Relaxed crystal structures

Mn5PtAs2 (P4mm), relaxed in r2SCAN+rVV10:
{"group": "P4mm", "cell": {"a": 3.989, "c": 7.372}, "sites": [["Mn", "1a", 0, 0, 0], ["Mn", "2c", 0.5, 0, 0.2344], ["Mn", "2c", 0.5, 0, 0.7393], ["Pt", "1b", 0.5, 0.5, 0.4789], ["As", "1a", 0, 0, 0.4888], ["As", "1b", 0.5, 0.5, 0.9761]]}

Mn5PtAs2 (P4/nmm), relaxed in r2SCAN+rVV10:
{"group": "P4/nmm", "origin": 1, "cell": {"a": 3.876, "c": 16.546}, "sites": [["Mn", "2a", 0, 0, 0], ["Mn", "4f", 0, 0, 0.3869], ["Mn", "2c", 0, 0.5, 0.1251], ["Mn", "2c", 0, 0.5, 0.7482], ["As", "2c", 0, 0.5, 0.8993], ["As", "2c", 0, 0.5, 0.2778], ["Pt", "2c", 0, 0.5, 0.5035]]}

Mn5PtAs2 (Amm2), relaxed in r2SCAN+rVV10:
{"group": "Amm2", "cell": {"a": 3.846, "b": 3.899, "c": 16.632}, "sites": [["Mn", "2a", 0, 0, 0], ["Pt", "2b", 0.5, 0, 0.502], ["Mn", "2a", 0, 0, 0.6139], ["Mn", "2b", 0.5, 0, 0.1127], ["As", "2a", 0, 0, 0.2192], ["Mn", "2b", 0.5, 0, 0.7393], ["Mn", "2a", 0, 0, 0.3713], ["As", "2b", 0.5, 0, 0.8917]]}

Mn5PtAs2 (I4/mcm), relaxed in r2SCAN+rVV10:
{"group": "I4/mcm", "cell": {"a": 9.779, "c": 5.204}, "sites": [["Mn", "4b", 0, 0.5, 0.25], ["Mn", "16k", 0.0752, 0.2235, 0], ["Pt", "4a", 0, 0, 0.25], ["As", "8h", 0.1608, 0.6608, 0]]}

Mn5PtAs2 (Pmm2), relaxed in r2SCAN+rVV10:
{"group": "Pmm2", "cell": {"a": 3.868, "b": 3.791, "c": 16.718}, "sites": [["Mn", "1a", 0, 0, 0], ["Mn", "1d", 0.5, 0.5, -0.0014], ["As", "1c", 0.5, 0, 0.0999], ["Mn", "1b", 0, 0.5, 0.1243], ["Mn", "1c", 0.5, 0, 0.2482], ["As", "1b", 0, 0.5, 0.277], ["Mn", "1a", 0, 0, 0.3848], ["Mn", "1d", 0.5, 0.5, 0.3795], ["Pt", "1c", 0.5, 0, 0.4938], ["Mn", "1b", 0, 0.5, 0.5041], ["Pt", "1a", 0, 0, 0.6218], ["Mn", "1d", 0.5, 0.5, 0.6116], ["As", "1c", 0.5, 0, 0.725], ["Mn", "1b", 0, 0.5, 0.7497], ["Mn", "1c", 0.5, 0, 0.8746], ["As", "1b", 0, 0.5, 0.8982]]}

Mn5PtAs2 (P4/nmm), relaxed in r2SCAN+rVV10:
{"group": "P4/nmm", "origin": 1, "cell": {"a": 3.892, "c": 81.359}, "sites": [["Mn", "2a", 0, 0, 0], ["Mn", "4f", 0, 0, 0.0765], ["Mn", "4f", 0, 0, 0.153], ["Mn", "4f", 0, 0, 0.2295], ["Mn", "4f", 0, 0, 0.3061], ["Mn", "4f", 0, 0, 0.385], ["Mn", "4f", 0, 0, 0.431], ["Mn", "4f", 0, 0, 0.477], ["Mn", "2c", 0, 0.5, 0.025], ["Mn", "2c", 0, 0.5, 0.1015], ["Mn", "2c", 0, 0.5, 0.178], ["Mn", "2c", 0, 0.5, 0.2545], ["Mn", "2c", 0, 0.5, 0.3313], ["Mn", "2c", 0, 0.5, 0.9485], ["Mn", "2c", 0, 0.5, 0.872], ["Mn", "2c", 0, 0.5, 0.7955], ["Mn", "2c", 0, 0.5, 0.719], ["Mn", "2c", 0, 0.5, 0.6429], ["As", "2c", 0, 0.5, 0.9796], ["As", "2c", 0, 0.5, 0.0561], ["As", "2c", 0, 0.5, 0.1326], ["As", "2c", 0, 0.5, 0.2091], ["As", "2c", 0, 0.5, 0.2856], ["As", "2c", 0, 0.5, 0.3622], ["As", "2c", 0, 0.5, 0.9031], ["As", "2c", 0, 0.5, 0.8266], ["As", "2c", 0, 0.5, 0.7501], ["As", "2c", 0, 0.5, 0.6736], ["Pt", "2c", 0, 0.5, 0.4083], ["Pt", "2c", 0, 0.5, 0.454], ["Pt", "2c", 0, 0.5, 0.5], ["Pt", "2c", 0, 0.5, 0.546], ["Pt", "2c", 0, 0.5, 0.5926]]}

Mn5PtAs2 (P-4m2), relaxed in r2SCAN+rVV10:
{"group": "P-4m2", "cell": {"a": 3.82, "c": 16.737}, "sites": [["Mn", "1a", 0, 0, 0], ["Mn", "1b", 0.5, 0.5, 0], ["As", "2g", 0, 0.5, 0.8987], ["Mn", "2g", 0, 0.5, 0.1212], ["Mn", "2g", 0, 0.5, 0.7447], ["As", "2g", 0, 0.5, 0.272], ["Pt", "2e", 0, 0, 0.3847], ["Mn", "2f", 0.5, 0.5, 0.3815], ["Mn", "2g", 0, 0.5, 0.4962]]}

Mn5PtAs2 (P21/c), relaxed in r2SCAN+rVV10:
{"group": "P2_1/c", "cell": {"a": 6.802, "b": 9.921, "c": 10.045, "beta": 130.21}, "sites": [["Mn", "4e", 0.0316, 0.2435, 0.2462], ["Mn", "4e", 0.2201, 0.5056, 0.2406], ["Mn", "4e", 0.2418, 0.0703, 0.05], ["Mn", "4e", 0.3894, 0.5889, 0.0701], ["Mn", "4e", 0.4387, 0.6905, 0.7654], ["Pt", "4e", 0.159, 0.5095, 0.7576], ["As", "4e", 0.0424, 0.1795, 0.5035], ["As", "4e", 0.4637, 0.6689, 0.5122]]}

Mn5PtAs2 (C2), relaxed in r2SCAN+rVV10:
{"group": "I2", "cell": {"a": 9.902, "b": 5.146, "c": 9.699, "beta": 89.9}, "sites": [["Pt", "4c", 0.1018, 0.2338, 0.1008], ["Mn", "4c", 0.9057, 0.857, 0.0969], ["Mn", "4c", 0.0104, 1.0675, 0.3481], ["Mn", "4c", 0.6548, 0.0736, 0.0033], ["Mn", "4c", 0.2071, 0.8043, 0.1979], ["Mn", "4c", 0.8125, 0.3109, 0.2], ["As", "4c", 0.005, 0.571, 0.2902], ["As", "4c", 0.7091, 0.5723, 0.0136]]}

Mn5PtAs2 (P21/m), relaxed in r2SCAN+rVV10:
{"group": "P2_1/m", "cell": {"a": 5.342, "b": 7.602, "c": 6.085, "beta": 90.51}, "sites": [["Pt", "2e", 0.0123, 0.25, 0.7807], ["Mn", "2e", 0.5133, 0.25, 0.7242], ["Mn", "4f", 0.2358, 0.0547, 0.4177], ["Mn", "4f", 0.757, 0.053, 0.0779], ["As", "2e", 0.8006, 0.25, 0.4147], ["As", "2e", 0.331, 0.25, 0.0924]]}

Mn5PtAs2 (Amm2), relaxed in r2SCAN+rVV10:
{"group": "Amm2", "cell": {"a": 3.904, "b": 3.736, "c": 17.068}, "sites": [["Pt", "2a", 0, 0, 0], ["Mn", "2b", 0.5, 0, 0.4975], ["Mn", "2a", 0, 0, 0.6167], ["Mn", "2b", 0.5, 0, 0.109], ["As", "2a", 0, 0, 0.2209], ["Mn", "2b", 0.5, 0, 0.743], ["Mn", "2a", 0, 0, 0.3702], ["As", "2b", 0.5, 0, 0.8894]]}

Mn3As (Cmcm), relaxed in r2SCAN+rVV10:
{"group": "Cmcm", "cell": {"a": 3.748, "b": 16.465, "c": 3.751}, "sites": [["Mn", "4c", 0, 0.0553, 0.25], ["Mn", "4c", 0, 0.4445, 0.25], ["Mn", "4c", 0, 0.686, 0.25], ["As", "4c", 0, 0.8385, 0.25]]}

Mn3As (P4/nmm), relaxed in r2SCAN+rVV10:
{"group": "P4/nmm", "origin": 1, "cell": {"a": 3.81, "c": 16.672}, "sites": [["Mn", "2a", 0, 0, 0], ["Mn", "4f", 0, 0, 0.3838], ["Mn", "2c", 0, 0.5, 0.1242], ["Mn", "2c", 0, 0.5, 0.7457], ["As", "2c", 0, 0.5, 0.8977], ["As", "2c", 0, 0.5, 0.276], ["Mn", "2c", 0, 0.5, 0.4942]]}

Mn5PtAs2 (I4/mmm), relaxed in r2SCAN+rVV10:
{"group": "I4/mmm", "cell": {"a": 3.871, "c": 33.1}, "sites": [["Pt", "2a", 0, 0, 0], ["Pt", "2b", 0, 0, 0.5], ["Mn", "8g", 0, 0.5, 0.0565], ["As", "4e", 0, 0, 0.1112], ["Mn", "4e", 0, 0, 0.3758], ["Mn", "4e", 0, 0, 0.1875], ["As", "4e", 0, 0, 0.3004], ["Mn", "4d", 0, 0.5, 0.25]]}

Mn5PtAs2 (P4/nmm), relaxed in r2SCAN+rVV10:
{"group": "P4/nmm", "origin": 2, "cell": {"a": 3.883, "c": 32.777}, "sites": [["Mn", "2a", 0.75, 0.25, 0], ["Mn", "2b", 0.75, 0.25, 0.5], ["Mn", "2c", 0.25, 0.25, 0.0622], ["Mn", "2c", 0.25, 0.25, 0.2531], ["Mn", "2c", 0.25, 0.25, 0.6827], ["Mn", "2c", 0.25, 0.25, 0.872], ["Mn", "4f", 0.75, 0.25, 0.1903], ["Mn", "4f", 0.75, 0.25, 0.3856], ["Pt", "2c", 0.25, 0.25, 0.4428], ["Pt", "2c", 0.25, 0.25, 0.5593], ["As", "2c", 0.25, 0.25, 0.1394], ["As", "2c", 0.25, 0.25, 0.3301], ["As", "2c", 0.25, 0.25, 0.7591], ["As", "2c", 0.25, 0.25, 0.9492]]}
